Relaxed surfaces of TiCuSiAs (P4/nmm)

Miller indices refer to the conventional cell with roughly a = 3.5 Å, c = 9.2 Å. A slab's termination, or an adsorbate's site, needn't be the most stable one. Unless it was free, the lattice is the bulk crystal's, which may come from another functional.

A (001) slab (8 As, 8 Cu, 8 Si and 8 Ti atoms), relaxed in PBEsol with the first 16 atoms held:
32
Lattice="4.9876 0 0 0 4.9876 0 0 0 31.1783" pbc="T T F"
Si 0 1.247 11.907
Si 2.494 1.247 11.907
Si 0 3.741 11.907
Si 2.494 3.741 11.907
Ti 1.247 0 13.899
Ti 3.741 2.494 13.899
As 3.741 0 14.714
As 1.247 2.494 14.714
Cu 0 1.247 16.465
Cu 2.494 1.247 16.465
Cu 0 3.741 16.465
Cu 2.494 3.741 16.465
As 1.247 0 18.215
As 3.741 2.494 18.215
Ti 3.741 0 19.03
Ti 1.247 2.494 19.03
Cu 4.663 0.923 7.409
Cu 2.17 1.571 7.409
Cu 0.324 3.417 7.409
Cu 2.818 4.065 7.409
As 1.247 0 9.067
As 3.741 2.494 9.067
Ti 3.741 0 9.934
Ti 1.247 2.494 9.934
Si 0 1.247 21.024
Si 2.494 1.247 21.024
Si 0 3.74 21.024
Si 2.494 3.741 21.024
Ti 1.247 0 23.005
Ti 3.741 2.494 23.005
As 3.741 0 23.772
As 1.247 2.494 23.772

A (112) slab (10 As, 10 Cu, 10 Si and 10 Ti atoms), relaxed in PBEsol:
40
Lattice="4.9876 0 0 0 10.39 0 0 0 23.9575" pbc="T T F"
As 0 10.158 7.223
Si 1.25 2.822 7.58
Si 3.738 2.822 7.58
As 0 5.899 7.557
Cu 1.23 8.058 7.607
Cu 3.758 8.058 7.607
Ti 2.494 5.15 7.729
Ti 2.494 0.402 7.854
As 2.494 8.913 9.508
Ti 0 3.981 9.731
Cu 1.226 6.741 9.725
Cu 3.762 6.741 9.725
Si 1.246 1.638 9.778
Si 3.742 1.638 9.778
Ti 0 9.668 9.899
As 2.494 4.617 10.109
As 0 7.734 11.663
Ti 2.494 2.763 11.892
Si 1.244 0.406 11.979
Si 3.743 0.406 11.979
Cu 1.237 5.601 11.979
Cu 3.75 5.601 11.979
Ti 2.494 8.44 12.065
As 0 3.469 12.295
As 2.494 6.586 13.848
Ti 0 1.535 14.059
Cu 1.226 4.462 14.233
Cu 3.762 4.462 14.233
Ti 0 7.222 14.227
Si 1.246 9.565 14.18
Si 3.742 9.565 14.18
As 2.494 2.29 14.449
Ti 2.494 0.411 16.104
Ti 2.494 6.053 16.228
Cu 1.23 3.145 16.35
Cu 3.758 3.145 16.35
As 0 5.304 16.401
Si 1.25 8.381 16.377
Si 3.738 8.381 16.377
As 0 1.045 16.735

A (102) slab (8 As, 8 Cu, 8 Si and 8 Ti atoms), relaxed in PBEsol:
32
Lattice="3.5268 0 0 0 11.5251 0 0 0 24.462" pbc="T T F"
Si 0.882 4.071 7.375
As 0.882 7.49 7.506
Cu 0.882 9.919 7.465
Ti 0.882 1.528 7.769
As 2.645 11.303 8.197
Ti 2.645 5.788 8.643
Cu 2.645 8.758 8.671
Si 2.645 3.154 8.787
Cu 0.882 7.716 10.037
Si 0.882 2.027 10.229
Ti 0.882 10.884 10.277
As 0.882 5.273 10.475
As 2.645 9.14 11.11
Si 2.645 0.911 11.548
Ti 2.645 3.574 11.481
Cu 2.645 6.681 11.516
Cu 0.882 5.577 12.946
Si 0.882 11.347 12.914
Ti 0.882 8.684 12.981
As 0.882 3.118 13.352
As 2.645 6.985 13.987
Ti 2.645 1.374 14.185
Si 2.645 10.231 14.233
Cu 2.645 4.542 14.425
Si 0.882 9.104 15.675
Cu 0.882 3.5 15.791
Ti 0.882 6.47 15.819
As 0.882 0.955 16.265
Ti 2.645 10.73 16.693
Cu 2.645 2.339 16.997
As 2.645 4.768 16.956
Si 2.645 8.187 17.087

A (113) slab (24 As, 24 Cu, 24 Si and 24 Ti atoms), relaxed in PBEsol:
96
Lattice="4.9876 0 0 0 23.5837 0 0 0 26.2657" pbc="T T F"
As 2.494 0.794 7.39
Cu 1.303 22.269 7.512
Cu 3.685 22.269 7.512
As 0 12.921 7.564
Ti 0 1.15 8.154
Ti 2.494 12.997 8.231
Si 1.244 3.566 8.32
Si 3.744 3.566 8.32
Si 1.232 15.363 8.364
Si 3.755 15.363 8.364
As 2.494 6.511 8.814
Ti 2.494 17.635 8.848
As 0 18.288 8.83
Ti 0 5.831 8.876
Cu 1.281 20.386 9.077
Cu 3.707 20.386 9.077
Cu 1.251 8.617 9.207
Cu 3.736 8.617 9.207
As 2.494 10.691 9.238
As 0 22.554 9.47
Ti 0 11.486 9.911
Ti 2.494 23.236 9.958
Si 1.25 1.999 10.276
Si 3.738 1.999 10.276
Si 1.249 13.803 10.336
Si 3.739 13.803 10.336
Ti 2.494 4.305 10.646
Ti 0 16.102 10.671
As 0 4.856 11.119
Cu 1.265 7.016 11.114
Cu 3.722 7.016 11.114
As 2.494 16.659 11.112
Cu 1.228 18.835 11.082
Cu 3.76 18.835 11.082
As 0 9.219 11.225
As 2.494 20.965 11.255
Ti 2.494 9.849 11.813
Ti 0 21.6 11.839
Si 1.246 0.372 12.181
Si 3.741 0.372 12.181
Si 1.245 12.166 12.186
Si 3.743 12.166 12.186
Ti 0 2.69 12.565
Ti 2.494 14.497 12.599
As 2.494 3.334 13.083
Cu 1.254 5.459 13.142
Cu 3.733 5.459 13.142
As 0 15.106 13.095
Cu 1.239 17.259 13.124
Cu 3.748 17.259 13.124
As 2.494 7.612 13.171
As 0 19.384 13.183
Ti 0 8.22 13.667
Ti 2.494 20.028 13.7
Si 1.249 10.552 14.08
Si 3.738 10.552 14.08
Si 1.248 22.345 14.085
Si 3.74 22.345 14.085
Ti 2.494 1.118 14.427
Ti 0 12.869 14.452
As 0 1.752 15.01
As 2.494 13.499 15.041
As 2.494 17.861 15.147
Cu 1.266 3.883 15.184
Cu 3.722 3.883 15.184
As 0 6.059 15.153
Cu 1.228 15.702 15.151
Cu 3.759 15.702 15.151
Ti 2.494 6.616 15.595
Ti 0 18.413 15.619
Si 1.245 8.915 15.929
Si 3.743 8.915 15.929
Si 1.244 20.718 15.989
Si 3.743 20.718 15.989
Ti 0 23.066 16.307
Ti 2.494 11.232 16.355
As 2.494 0.164 16.796
As 0 12.027 17.028
Cu 1.242 14.101 17.058
Cu 3.745 14.101 17.058
Cu 1.213 2.332 17.189
Cu 3.775 2.332 17.189
As 2.494 4.43 17.435
Ti 0 5.083 17.417
Ti 2.494 16.887 17.39
As 0 16.207 17.452
Si 1.262 7.355 17.902
Si 3.726 7.355 17.902
Si 1.25 19.152 17.946
Si 3.738 19.152 17.946
Ti 0 9.72 18.034
Ti 2.494 21.567 18.111
As 2.494 9.797 18.702
Cu 1.191 0.448 18.754
Cu 3.796 0.448 18.754
As 0 21.923 18.876

A (111) slab (20 As, 20 Cu, 20 Si and 20 Ti atoms), relaxed in PBEsol:
80
Lattice="4.9876 0 0 0 18.8992 0 0 0 26.727" pbc="T T F"
Si 1.239 3.663 7.494
Si 3.748 3.663 7.494
As 0 0.729 7.699
As 2.494 10.237 7.73
Ti 2.494 1.437 8.186
Ti 0 10.736 8.243
Cu 1.259 8.245 8.526
Cu 3.728 8.245 8.526
Cu 1.241 17.674 8.56
Cu 3.746 17.674 8.56
As 0 15.588 8.948
As 2.494 6.159 8.954
Ti 0 5.306 9.148
Ti 2.494 14.875 9.281
Si 1.249 12.574 9.637
Si 3.738 12.574 9.637
Si 1.246 3.074 9.821
Si 3.741 3.074 9.821
As 2.494 0.014 10.253
As 0 9.436 10.282
Ti 0 0.83 10.46
Ti 2.494 10.271 10.459
Cu 1.273 7.395 10.903
Cu 3.714 7.395 10.903
Cu 1.223 16.852 10.915
Cu 3.764 16.852 10.915
Ti 2.494 4.695 11.498
Ti 0 14.15 11.481
As 0 5.45 11.693
As 2.494 14.879 11.726
Si 1.244 11.892 12.098
Si 3.743 11.892 12.098
Si 1.249 2.412 12.224
Si 3.738 2.412 12.224
As 2.494 8.817 12.603
As 0 18.257 12.605
Ti 0 9.587 12.844
Ti 2.494 0.148 12.855
Cu 1.246 6.817 13.364
Cu 3.741 6.817 13.364
Cu 1.245 16.267 13.364
Cu 3.743 16.267 13.364
Ti 0 4.047 13.883
Ti 2.494 13.486 13.872
As 2.494 4.817 14.124
As 0 14.276 14.122
Si 1.249 11.222 14.503
Si 3.738 11.222 14.503
Si 1.244 1.742 14.629
Si 3.743 1.742 14.629
As 0 8.184 15.035
As 2.494 17.654 15.001
Ti 2.494 8.939 15.229
Ti 0 18.383 15.246
Cu 1.273 6.239 15.824
Cu 3.714 6.239 15.824
Cu 1.223 15.681 15.812
Cu 3.764 15.681 15.812
Ti 2.494 3.363 16.268
Ti 0 12.804 16.267
As 0 4.198 16.445
As 2.494 13.62 16.474
Si 1.246 10.56 16.906
Si 3.741 10.56 16.906
Si 1.249 1.06 17.09
Si 3.738 1.06 17.09
Ti 2.494 17.659 17.446
Ti 0 8.328 17.579
As 2.494 7.475 17.773
As 0 16.945 17.779
Cu 1.259 5.389 18.201
Cu 3.728 5.389 18.201
Cu 1.241 14.859 18.167
Cu 3.746 14.859 18.167
Ti 0 2.898 18.484
Ti 2.494 12.197 18.541
As 2.494 3.397 18.997
As 0 12.905 19.028
Si 1.239 9.971 19.233
Si 3.748 9.971 19.233
